Relaxed structures: Fd-3m MgAl2O4(110) on P31c Si3N4(10-10)

1 cell of MgAl2O4(110) on 1 of Si3N4(10-10), with [1-10] along [0001]; the film is strained by −1.5% and −3.9% in the plane and +2.2% along its normal. The learned potential PET-MAD placed the film on the substrate, for up to three pairs of terminations. DFT then relaxed up to 6 Å on each side of the interface, with the rest of the substrate held and the rest of the film rigid, and the same atoms of each slab alone.

The strained slab of Fd-3m MgAl2O4(110) alone (28 Al, 14 Mg and 56 O atoms), relaxed in r2SCAN+rVV10:
98
Lattice="5.6136 0 0 0 7.7442 0 0 0 33.6" pbc="T T F"
O 1.155 6.3 6.57
O 0.452 2.984 6.836
Al 0.466 4.774 6.936
O 4.495 4.72 7.762
Mg 2.888 5.966 7.85
Mg 0.387 7.62 7.824
O 4.466 0.999 8.044
Al 4.646 2.778 8.087
O 1.847 0.989 8.212
Al 1.622 2.716 8.262
O 1.628 4.574 8.323
O 3.188 2.783 9.223
Al 3.206 0.866 9.407
O 0.238 2.969 9.46
O 3.165 6.76 9.65
Al 0.415 4.789 9.689
O 0.357 6.619 9.655
Mg 3.188 3.745 10.929
Al 4.562 6.733 10.947
O 4.394 0.84 10.951
O 1.951 0.861 10.98
Mg 0.355 1.857 11.027
O 1.634 4.853 11.046
O 4.727 4.862 10.994
Al 1.777 6.754 10.963
O 0.364 6.654 12.253
O 3.173 6.81 12.25
Al 3.172 0.924 12.431
Al 0.366 4.796 12.431
O 3.172 2.783 12.61
O 0.366 2.938 12.612
O 1.931 0.99 13.887
O 4.415 0.992 13.887
Al 1.769 2.86 13.887
Al 4.575 2.861 13.887
O 1.607 4.729 13.888
O 4.736 4.73 13.888
Mg 3.171 5.807 13.887
Mg 0.366 7.659 13.887
O 3.171 2.782 15.165
O 0.366 2.938 15.163
Al 3.173 0.924 15.344
Al 0.366 4.797 15.344
O 0.365 6.655 15.522
O 3.172 6.81 15.524
O 1.929 0.858 16.8
O 4.414 0.857 16.8
Mg 0.364 1.935 16.799
Mg 3.173 3.787 16.8
O 1.608 4.864 16.799
O 4.738 4.862 16.799
Al 1.768 6.733 16.8
Al 4.576 6.732 16.8
O 0.364 6.654 18.078
O 3.173 6.81 18.075
Al 3.172 0.924 18.256
Al 0.366 4.796 18.256
O 3.172 2.783 18.435
O 0.366 2.938 18.437
O 1.931 0.99 19.712
O 4.415 0.992 19.712
Al 1.769 2.86 19.712
Al 4.575 2.861 19.713
O 1.607 4.729 19.713
O 4.736 4.73 19.713
Mg 3.171 5.807 19.712
Mg 0.366 7.659 19.713
O 3.171 2.782 20.99
O 0.366 2.938 20.988
Al 3.173 0.924 21.169
Al 0.366 4.797 21.169
O 0.365 6.655 21.347
O 3.172 6.81 21.349
O 1.635 4.854 22.547
O 4.394 0.84 22.642
O 1.951 0.862 22.61
Mg 0.356 1.855 22.57
O 4.728 4.862 22.599
Al 4.562 6.733 22.65
Al 1.778 6.756 22.632
Mg 3.19 3.746 22.665
Al 0.417 4.791 23.898
O 0.357 6.616 23.939
O 3.166 6.76 23.942
O 0.231 2.974 24.131
Al 3.206 0.866 24.182
O 3.19 2.784 24.367
Al 1.621 2.722 25.321
O 1.625 4.573 25.27
O 1.845 0.995 25.372
Al 4.644 2.781 25.506
O 4.458 0.998 25.554
Mg 2.89 5.961 25.733
Mg 0.388 7.623 25.754
O 4.481 4.717 25.856
Al 0.458 4.776 26.656
O 0.45 2.981 26.753
O 1.151 6.303 27.014

The interface (28 Al, 14 Mg, 48 N, 56 O and 36 Si atoms), relaxed in r2SCAN+rVV10:
182
Lattice="5.6136 0 0 0 7.7442 0 0 0 53.76" pbc="T T F"
Si 5.57 0.753 6.799
N 1.598 1.053 6.941
N 2.188 3.832 7.075
N 4.275 1.631 7.271
N 0.08 6.882 7.29
Si 2.639 2.337 7.423
N 2.951 6.314 7.647
Si 1.681 7.311 7.901
Si 2.659 4.718 8.39
Si 4.455 6.425 8.41
Si 4.406 1.581 9.089
N 4.346 4.861 9.086
N 2.893 2.305 9.24
N 0.167 2.429 9.578
N 1.585 7.73 9.57
N 4.462 7.704 9.584
N 1.467 4.974 9.704
Si 5.582 4.106 10.015
Si 1.6 1.611 10.102
Si 1.617 6.413 10.654
Si 4.442 7.4 11.257
N 5.298 3.872 11.748
N 0.223 6.506 11.675
N 3.018 6.502 11.653
N 1.53 1.687 11.823
N 4.337 1.158 12.128
Si 5.612 2.301 12.399
Si 5.612 5.221 12.783
Si 2.806 1.349 12.948
Si 2.806 6.173 13.332
N 1.53 5.03 13.603
N 4.337 5.559 13.908
N 2.491 0 13.983
N 3.025 2.628 14.106
N 0.218 2.664 14.085
Si 1.64 3.558 14.519
Si 4.447 2.557 15.097
Si 4.447 5.501 15.641
Si 2.806 0.222 15.669
N 4.337 1.028 15.914
N 1.644 3.872 16.219
N 4.45 3.872 16.219
N 0.218 6.324 16.24
N 3.025 6.324 16.198
N 1.53 1.028 16.524
Si 5.612 0.222 16.768
Si 1.64 5.501 16.797
Si 1.64 2.557 17.34
Si 4.447 3.558 17.918
N 0.218 2.628 18.332
N 3.025 2.664 18.353
N 5.298 0 18.454
N 1.53 5.559 18.53
N 4.337 5.03 18.835
Si 5.612 6.173 19.105
Si 5.612 1.349 19.489
Si 2.806 5.221 19.655
Si 2.806 2.301 20.039
N 1.53 1.158 20.309
N 4.328 1.661 20.612
N 2.513 3.878 20.706
N 0.218 6.514 20.794
N 3.04 6.493 20.819
Si 1.646 7.42 21.189
Si 4.456 6.424 21.835
Si 4.43 1.636 22.347
Si 2.787 4.107 22.411
N 4.295 4.951 22.752
N 1.643 0.023 22.858
N 2.999 2.446 22.885
N 0.154 2.526 22.925
N 4.501 0.004 22.963
N 1.502 4.871 23.303
Si 1.558 1.673 23.381
Si 5.529 4.107 23.709
Si 1.647 6.443 23.971
Si 4.615 7.305 24.649
N 1.488 1.721 25.116
N 0.401 6.534 25.129
N 2.964 6.816 25.075
N 5.085 3.772 25.328
Si 2.709 0.759 25.753
N 4.427 0.945 25.785
Si 5.581 2.291 25.865
Al 1.662 6.22 26.617
O 1.813 4.43 26.762
O 2.078 0.205 27.122
O 0.187 2.45 27.576
Mg 4.408 7.325 27.834
Al 0.384 4.281 27.887
O 0.394 6.141 28.025
O 3.221 2.441 28.131
Al 3.025 4.207 28.063
O 3.05 6.012 28.197
Mg 1.639 1.516 28.353
O 4.604 4.127 29.136
O 1.634 4.285 29.328
Al 4.392 2.317 29.467
Al 1.69 6.174 29.485
O 4.496 0.474 29.614
O 1.672 0.282 29.755
Mg 4.494 5.136 30.841
Al 0.259 0.356 30.945
O 0.1 2.253 30.879
Al 3.086 0.356 30.956
O 3.234 2.264 30.962
Mg 1.657 3.337 30.984
O 0.429 6.234 30.957
O 2.931 6.229 30.979
O 1.675 0.308 32.227
O 4.483 0.465 32.224
Al 4.483 2.323 32.405
Al 1.676 6.195 32.405
O 4.482 4.181 32.583
O 1.676 4.337 32.586
Mg 1.676 1.313 33.861
O 0.112 2.39 33.86
O 3.241 2.388 33.861
Al 0.272 4.259 33.861
Al 3.079 4.258 33.861
O 0.433 6.129 33.862
O 2.917 6.128 33.862
Mg 4.481 7.205 33.861
O 4.481 4.18 35.139
O 1.676 4.337 35.136
Al 4.483 2.323 35.318
Al 1.676 6.195 35.317
O 1.675 0.309 35.496
O 4.482 0.465 35.498
Al 0.273 0.386 36.773
Al 3.078 0.387 36.774
O 0.111 2.255 36.774
O 3.24 2.257 36.774
Mg 1.674 3.333 36.773
Mg 4.483 5.186 36.774
O 0.434 6.26 36.773
O 2.918 6.262 36.773
O 4.483 0.465 38.049
O 1.675 0.308 38.052
Al 4.483 2.323 38.23
Al 1.676 6.195 38.23
O 4.482 4.181 38.408
O 1.676 4.337 38.411
Mg 1.676 1.313 39.687
O 0.112 2.39 39.686
O 3.241 2.388 39.686
Al 0.272 4.259 39.686
Al 3.079 4.258 39.686
O 0.433 6.129 39.687
O 2.917 6.128 39.687
Mg 4.481 7.205 39.686
O 4.481 4.18 40.964
O 1.676 4.337 40.962
Al 4.483 2.323 41.143
Al 1.676 6.195 41.142
O 1.675 0.309 41.321
O 4.482 0.465 41.323
Mg 1.666 3.254 42.544
O 2.946 6.252 42.521
Al 0.259 0.387 42.624
Al 3.088 0.41 42.605
O 0.091 2.238 42.616
O 3.261 2.261 42.584
Mg 4.5 5.144 42.639
O 0.424 6.261 42.572
O 1.668 0.27 43.913
O 4.476 0.415 43.916
Al 1.727 6.189 43.871
O 1.541 4.373 44.105
Al 4.516 2.265 44.156
O 4.5 4.182 44.34
O 2.935 5.972 45.244
O 3.155 2.393 45.346
Al 2.931 4.12 45.295
O 0.154 2.396 45.528
Al 0.34 4.179 45.48
Mg 1.698 1.277 45.728
Mg 4.2 7.36 45.707
O 0.178 6.115 45.83
Al 1.769 6.174 46.63
O 1.76 4.379 46.727
O 2.461 7.702 46.988
